Relaxed structures from a DFT study of an O vacancy near the interface of SiO2 on the polar faces of 4H-SiC

They can include metastable forms and reference structures, such as a clean host or a free molecule. Learned potentials proposed many of the starting structures, and made any amorphous part.

A periodic cell (C182H16O125Si240), relaxed in HSE06:
563
Lattice="10.6704 11.089 0 -11.524 11.089 0 -0.8096 0.6209 25.9901" pbc="T T T"
C 4.058 4.63 0.508
C 3.625 15.72 0.513
C 3.163 7.622 0.633
C 2.737 18.714 0.638
C 0.968 5.298 0.734
C -4.949 6.861 0.713
C 6.152 6.862 0.714
C -2.833 9.035 0.702
C 8.271 9.032 0.715
C -3.564 12.134 0.747
C 7.534 12.136 0.747
C -6.587 12.717 0.658
C 4.506 12.721 0.66
C 0.538 16.388 0.736
C 1.886 2.38 0.776
C -1.085 3.052 0.804
C -1.914 6.069 0.81
C 0.178 8.29 0.814
C -5.793 9.816 0.792
C 5.302 9.816 0.792
C -8.781 10.562 0.775
C 2.314 10.56 0.771
C -0.678 11.205 0.774
C 10.423 11.204 0.782
C 1.457 13.469 0.775
C -1.514 14.139 0.802
C -4.494 14.978 0.793
C 6.601 14.98 0.79
C -2.343 17.157 0.819
C -0.247 19.379 0.82
Si 2.75 5.849 1.179
Si -7.896 13.983 1.242
Si 3.197 13.985 1.245
Si 2.32 16.941 1.182
Si -6.225 8.086 1.342
Si 4.871 8.085 1.34
Si -4.067 10.327 1.286
Si 7.031 10.327 1.284
Si -5.791 16.217 1.303
Si 5.303 16.217 1.303
Si 0.606 3.579 1.4
Si -2.363 4.322 1.399
Si -0.229 6.585 1.445
Si -3.248 7.323 1.351
Si 1.891 8.818 1.352
Si -1.122 9.502 1.382
Si -7.064 11.042 1.375
Si 4.031 11.043 1.372
Si -10.066 11.751 1.397
Si 1.028 11.75 1.392
Si -4.929 13.264 1.367
Si 6.167 13.265 1.364
Si 0.176 14.667 1.399
Si -2.789 15.408 1.404
Si -0.656 17.674 1.45
Si -3.674 18.411 1.36
Si 1.466 19.909 1.357
Si -1.545 20.59 1.39
Si -1.895 12.454 1.512
Si 9.204 12.455 1.513
C 2.75 5.842 3.131
C 2.321 16.933 3.134
C -3.224 7.321 3.237
C -6.222 8.074 3.226
C 4.874 8.073 3.223
C 1.902 8.806 3.239
C -4.066 10.314 3.203
C 7.032 10.314 3.2
C 4.032 11.037 3.249
C 6.165 13.242 3.247
C -7.903 13.986 3.171
C 3.191 13.988 3.171
C -5.799 16.2 3.204
C 5.297 16.202 3.203
C -3.651 18.409 3.242
C 1.477 19.896 3.244
C 0.618 3.609 3.275
C -2.364 4.359 3.271
C -0.224 6.572 3.297
C -1.102 9.523 3.264
C -7.063 11.036 3.253
C -10.056 11.757 3.275
C 1.038 11.757 3.27
C -1.925 12.477 3.345
C 9.174 12.478 3.345
C -4.932 13.24 3.251
C 0.19 14.698 3.276
C -2.79 15.446 3.275
C -0.65 17.661 3.301
C -1.526 20.612 3.27
Si 2.342 4.125 3.828
Si 4.446 6.341 3.829
Si -4.508 8.573 3.843
Si 6.589 8.573 3.84
Si 1.912 15.216 3.829
Si 4.019 17.432 3.831
Si 0.21 1.896 3.932
Si -0.654 4.845 3.898
Si -3.663 5.597 3.859
Si 1.496 7.072 3.855
Si -1.519 7.806 3.892
Si -7.492 9.309 3.876
Si 3.603 9.308 3.87
Si 0.614 10.026 3.886
Si -2.375 10.751 3.909
Si 8.724 10.752 3.907
Si -5.355 11.519 3.874
Si 5.741 11.519 3.868
Si -8.339 12.268 3.867
Si 2.755 12.269 3.863
Si -0.22 12.985 3.931
Si -3.228 13.723 3.902
Si 7.869 13.724 3.897
Si -6.216 14.476 3.853
Si 4.88 14.478 3.85
Si -1.082 15.934 3.902
Si -4.089 16.684 3.861
Si 1.069 18.163 3.861
Si -1.945 18.894 3.896
Si 0.19 21.116 3.891
C 2.345 4.125 5.739
C 4.453 6.344 5.732
C 1.493 7.074 5.75
C -4.509 8.569 5.743
C 6.588 8.568 5.738
C 4.884 14.473 5.749
C 1.915 15.218 5.739
C 4.025 17.437 5.735
C 0.201 1.898 5.804
C -0.655 4.851 5.775
C -3.657 5.6 5.75
C -1.515 7.81 5.774
C -7.49 9.308 5.771
C 3.605 9.306 5.762
C 0.617 10.031 5.779
C -2.377 10.756 5.789
C 8.723 10.756 5.785
C -5.356 11.508 5.766
C 5.741 11.508 5.757
C -8.339 12.263 5.77
C 2.754 12.264 5.763
C -0.229 12.988 5.803
C -3.23 13.722 5.781
C 7.869 13.724 5.776
C -6.212 14.471 5.753
C -1.084 15.94 5.779
C -4.084 16.686 5.752
C 1.066 18.166 5.755
C -1.941 18.899 5.776
C 0.194 21.12 5.784
Si 0.641 3.63 6.384
Si -2.371 4.364 6.376
Si 2.763 5.845 6.385
Si -0.217 6.581 6.372
Si -3.234 7.332 6.369
Si -6.213 8.071 6.38
Si 4.883 8.069 6.371
Si -9.189 8.802 6.399
Si 1.906 8.8 6.39
Si -1.09 9.533 6.406
Si -4.084 10.28 6.408
Si 7.014 10.28 6.398
Si -7.06 11.029 6.404
Si 4.035 11.029 6.391
Si -10.041 11.758 6.413
Si 1.053 11.759 6.407
Si -1.949 12.486 6.395
Si 9.151 12.486 6.389
Si -4.94 13.228 6.39
Si 6.157 13.229 6.38
Si -7.91 13.982 6.396
Si 3.185 13.984 6.39
Si 0.212 14.72 6.386
Si -2.799 15.452 6.38
Si -5.795 16.201 6.366
Si 5.301 16.204 6.364
Si 2.335 16.936 6.388
Si -0.644 17.67 6.376
Si -3.661 18.419 6.365
Si -1.514 20.623 6.404
C -5.371 5.118 8.246
C -0.212 6.586 8.247
C -3.236 7.34 8.245
C -5.797 16.203 8.249
C -3.662 18.426 8.238
C 0.647 3.631 8.26
C -2.366 4.362 8.252
C 2.76 5.844 8.281
C -6.209 8.072 8.277
C 4.886 8.068 8.264
C -9.187 8.804 8.291
C 1.906 8.801 8.279
C -1.089 9.539 8.29
C -4.085 10.286 8.302
C 7.014 10.284 8.287
C -7.059 11.026 8.303
C 4.034 11.025 8.286
C -10.04 11.762 8.303
C 1.051 11.763 8.295
C -1.951 12.483 8.268
C 9.151 12.483 8.26
C -4.944 13.217 8.274
C 6.154 13.22 8.26
C -7.907 13.976 8.296
C 3.187 13.979 8.287
C 0.218 14.721 8.262
C -2.795 15.449 8.258
C 2.333 16.936 8.284
C -0.638 17.676 8.25
C -1.511 20.629 8.286
Si -1.056 3.109 8.85
Si -1.934 6.12 8.825
Si -4.533 14.947 8.849
Si 6.565 14.951 8.836
Si -2.361 17.208 8.827
Si 1.053 5.35 8.91
Si -4.933 6.836 8.895
Si -7.906 7.57 8.925
Si 3.189 7.57 8.914
Si 0.198 8.305 8.902
Si -2.804 9.054 8.919
Si -5.788 9.791 8.944
Si 5.309 9.789 8.919
Si -8.758 10.529 8.935
Si 2.332 10.527 8.915
Si -11.759 11.27 8.912
Si -0.665 11.271 8.914
Si -3.652 12.011 8.936
Si 7.448 12.011 8.916
Si 4.456 12.745 8.939
Si -9.612 13.494 8.932
Si 1.484 13.494 8.926
Si -1.484 14.198 8.855
Si -7.489 15.7 8.922
Si 3.608 15.701 8.92
Si 0.627 16.439 8.913
Si -5.359 17.924 8.888
Si -0.227 19.395 8.905
Si -3.227 20.139 8.903
Si -6.638 12.743 8.961
C -1.043 3.097 10.708
C -1.935 6.126 10.671
C -1.471 14.186 10.713
C -4.542 14.934 10.701
C 6.557 14.941 10.685
C -2.361 17.212 10.673
C 1.053 5.345 10.815
C -4.931 6.835 10.79
C -7.9 7.572 10.829
C 3.193 7.573 10.816
C 0.193 8.3 10.79
C -2.809 9.057 10.818
C 5.311 9.79 10.819
C -8.755 10.532 10.829
C 2.328 10.529 10.8
C -11.761 11.279 10.801
C -0.668 11.28 10.803
C 7.453 12.016 10.823
C -9.613 13.504 10.836
C 1.483 13.503 10.829
C -7.484 15.702 10.826
C 3.613 15.702 10.824
C 0.627 16.436 10.819
C -5.357 17.924 10.781
C -0.229 19.39 10.793
C -3.227 20.139 10.794
C -5.786 9.792 10.855
C -3.647 12.017 10.852
C -6.639 12.743 10.899
C 4.455 12.744 10.865
Si -2.364 4.359 11.089
Si -2.792 15.446 11.097
Si -5.325 5.097 11.39
Si 2.764 5.849 11.447
Si -0.256 6.564 11.39
Si -3.214 7.304 11.391
Si -9.196 8.804 11.425
Si 1.897 8.805 11.414
Si -1.084 9.549 11.397
Si 7.021 10.285 11.435
Si -10.049 11.77 11.414
Si 1.047 11.769 11.407
Si 6.18 13.257 11.449
Si -5.751 16.188 11.389
Si -0.683 17.655 11.394
Si -3.641 18.393 11.383
Si -1.509 20.636 11.393
Si -1.509 1.43 11.453
Si 0.604 3.626 11.456
Si -6.193 8.063 11.479
Si 4.901 8.068 11.455
Si -4.086 10.294 11.487
Si -7.059 11.007 11.534
Si 4.023 11.003 11.475
Si -1.935 12.521 11.466
Si -4.917 13.252 11.495
Si -7.922 13.998 11.512
Si 3.176 13.994 11.498
Si 0.178 14.715 11.456
Si 2.339 16.935 11.455
C -2.358 4.341 12.812
C -2.784 15.429 12.819
C -5.278 5.084 13.269
C 2.783 5.866 13.347
C -0.281 6.532 13.285
C -3.191 7.27 13.282
C -9.217 8.799 13.297
C 1.88 8.802 13.287
C -1.077 9.563 13.263
C 7.021 10.283 13.321
C -10.048 11.773 13.269
C 1.052 11.772 13.262
C -5.705 16.184 13.266
C -0.711 17.626 13.29
C -3.621 18.364 13.275
C -1.507 20.651 13.26
C -1.516 1.455 13.426
C 0.563 3.63 13.407
C -6.173 8.057 13.422
C 4.919 8.067 13.389
C -4.084 10.294 13.392
C 4.021 10.986 13.396
C -1.938 12.548 13.441
C -4.901 13.277 13.446
C 6.195 13.269 13.38
C 0.138 14.719 13.404
C 2.358 16.949 13.359
C -7.064 10.991 13.489
C -7.942 14.021 13.473
C 3.158 14.013 13.456
Si -0.903 4.796 13.839
Si -3.457 5.438 13.79
Si -1.492 7.814 13.833
Si -1.326 15.89 13.841
Si -3.882 16.535 13.789
Si -1.927 18.907 13.838
Si -2.741 2.884 13.87
Si -6.542 6.298 13.925
Si 4.551 6.315 13.901
Si 1.421 7.078 13.884
Si 6.663 8.53 13.949
Si -10.48 10.049 13.881
Si 0.621 10.051 13.881
Si -2.359 10.779 13.941
Si 8.728 10.777 13.926
Si -3.161 13.984 13.896
Si 0.994 18.162 13.891
Si 0.219 1.878 13.992
Si 2.243 4.207 14.038
Si -4.421 8.523 13.978
Si 3.557 9.224 14.025
Si 5.743 11.52 13.959
Si -8.372 12.248 13.98
Si 2.736 12.24 13.958
Si -0.198 12.968 13.991
Si -6.177 14.528 13.973
Si 4.922 14.506 13.958
Si 1.822 15.283 14.034
Si -7.545 9.212 14.052
Si -5.345 11.547 14.175
C -2.375 4.409 15.128
C -2.791 15.518 15.135
H 1.259 7.149 15.33
H 0.825 18.228 15.337
O 4.779 6.207 15.528
O -1.522 7.937 15.462
O -10.433 10.215 15.524
O 0.676 10.219 15.525
O -1.986 19.032 15.467
O 1.981 4.502 15.65
O -6.313 6.155 15.553
O -4.063 8.531 15.603
O 6.988 8.56 15.579
O 3.332 8.954 15.643
O -2.339 10.511 15.568
O 8.732 10.509 15.555
O 5.633 11.517 15.575
O -8.597 12.139 15.606
O 2.53 12.119 15.588
O 0.008 12.752 15.649
O 5.081 14.716 15.588
O -6.016 14.765 15.599
O 0.407 1.656 15.653
O -7.784 8.921 15.663
O 1.567 15.546 15.651
Si -2.566 8.994 16.121
Si -3.041 20.086 16.117
H -2.392 4.448 16.213
Si -10.017 11.633 16.22
Si 1.106 11.637 16.217
H -2.803 15.566 16.218
Si 4.751 15.997 16.519
Si -6.347 16.065 16.505
Si -5.33 11.8 16.779
H -0.706 1.753 17.088
Si 2.384 5.165 17.08
O 2.415 6.778 17.072
Si -8.064 8.205 17.107
Si 3.076 8.26 17.101
Si 5.794 11.822 17.137
O -4.058 12.761 17.137
H -1.132 12.835 17.051
Si 1.96 16.191 17.09
O 1.969 17.803 17.077
O 7.029 12.842 17.307
O -7.652 15.716 17.386
O 3.447 15.653 17.406
O -5.134 10.332 17.499
O -6.617 12.52 17.525
O -4.831 5.27 17.648
O -5.265 16.461 17.627
O -2.259 8.948 17.68
O 4.469 12.545 17.737
O -2.787 20.016 17.684
O -6.618 8.118 17.803
O 4.53 8.178 17.787
O -9.891 11.476 17.816
O 1.218 11.501 17.818
O 6.062 10.393 17.862
O -1.529 12.618 17.903
O -1.081 1.537 17.95
O -9.071 9.059 18.037
O 2.093 9.117 18.057
O 1.5 4.611 18.314
Si -2.977 13.182 18.278
O 1.071 15.635 18.319
Si 8.174 13.235 18.373
O -2.9 14.811 18.424
O -2.396 3.769 18.478
Si -5.516 9.078 18.468
Si 5.57 9.057 18.64
O -2.616 17.523 18.647
O -2.138 6.465 18.683
Si -2.69 7.977 18.891
O -4.301 8.099 18.889
Si -9.631 10.293 18.919
Si 1.475 10.327 18.935
Si -6.944 13.278 18.933
Si -3.144 19.035 18.913
Si 4.144 13.297 19.137
O -8.496 13.711 19.134
O -4.75 19.153 19.055
Si -5.209 5.03 19.245
O -5.982 14.524 19.2
Si -5.647 16.098 19.201
O 2.586 13.683 19.274
O 5.073 14.565 19.411
Si -2.856 16.102 19.407
Si -2.39 5.057 19.459
Si 1.921 3.694 19.599
O 0.067 10.001 19.646
Si 1.464 14.768 19.644
H -6.256 5.926 19.728
O -3.396 12.486 19.685
H -6.718 16.926 19.747
O -0.357 21.101 19.666
O -6.119 9.651 19.838
O 7.734 12.552 19.772
O 4.846 9.543 19.985
O -3.859 5.23 20.118
O -8.553 10.614 20.1
O -6.562 12.261 20.114
O -4.311 16.264 20.1
O 0.579 2.971 20.15
O -2.066 8.564 20.246
O 2.505 10.669 20.16
O 0.124 14.033 20.175
O -2.442 19.608 20.236
O 4.55 12.239 20.276
O -1.726 15.884 20.53
O -1.287 4.803 20.604
Si -6.995 10.785 20.551
Si 4.057 10.761 20.666
O 2.467 4.623 20.845
Si -1.02 9.663 20.793
Si -1.442 20.738 20.802
O 1.993 15.725 20.869
Si -0.475 3.554 21.248
Si -2.882 12.226 21.194
Si -0.951 14.646 21.231
O 9.2 10.918 21.277
O -1.879 10.951 21.262
Si 8.247 12.23 21.263
O -1.503 2.407 21.704
O 1.073 6.667 21.747
O -2.016 13.522 21.653
O 0.622 17.769 21.765
O -0.249 8.982 22.048
Si 1.681 5.212 22.145
O -6.565 10.707 22.11
O -4.192 12.031 22.147
O -0.675 20.086 22.072
O 4.525 10.679 22.216
O 6.929 12.031 22.205
Si 1.203 16.307 22.166
O 0.442 4.181 22.447
O -0.054 15.286 22.443
Si 0.209 7.608 22.744
Si -0.231 18.711 22.765
Si -5.48 11.521 23.01
Si 5.629 11.529 23.061
O -1.107 6.764 23.211
O -1.55 17.868 23.226
O 2.553 5.457 23.488
O 2.075 16.54 23.512
O -6.317 12.625 23.817
O 4.797 12.654 23.839
O 1.16 7.904 24.026
O 0.725 19.004 24.045
O -2.266 4.459 24.129
O -2.704 15.552 24.132
O -4.936 10.631 24.232
O 3.703 14.786 24.248
O -1.347 2.032 24.337
O -6.05 6 24.318
O -7.165 8.2 24.286
O -4.425 8.236 24.31
O 3.935 8.191 24.287
O 2.366 10.114 24.348
O 6.171 10.655 24.295
O -0.006 11.259 24.35
O -1.781 13.124 24.324
O -7.362 14.782 24.252
O -6.448 17.089 24.323
O -4.849 19.339 24.307
O -8.723 10.123 24.35
O -2.392 10.381 24.354
O -11.099 11.258 24.355
O -8.898 12.681 24.39
O 2.203 12.67 24.384
O -2.811 21.467 24.363
Si -1.498 5.87 24.49
Si -1.937 16.962 24.497
Si -7.835 16.252 24.609
Si 3.235 16.254 24.613
Si -5.791 7.515 24.837
Si 5.315 7.518 24.838
Si -8.662 8.569 24.778
Si 2.436 8.56 24.772
Si -3.794 9.677 24.833
Si -7.432 13.281 24.758
Si 3.657 13.289 24.764
Si 7.314 9.677 24.851
Si -9.6 11.331 24.923
Si 1.494 11.325 24.919
Si -1.473 11.635 24.9
Si 9.63 11.632 24.91
Si -2.303 3.121 25.072
Si -2.735 14.209 25.069
O -0.093 5.66 25.313
O -0.53 16.752 25.316
O -2.53 6.766 25.369
O -4.084 13.229 25.36
O 7.017 13.234 25.362
O -2.969 17.855 25.378
H 0.992 3.009 25.673
H -0.65 8.865 25.71
H 4.464 10.449 25.69
H -6.629 10.451 25.689
H 0.565 14.1 25.671
H -5.273 15.584 25.69
H 5.819 15.587 25.686
H -1.075 19.955 25.716
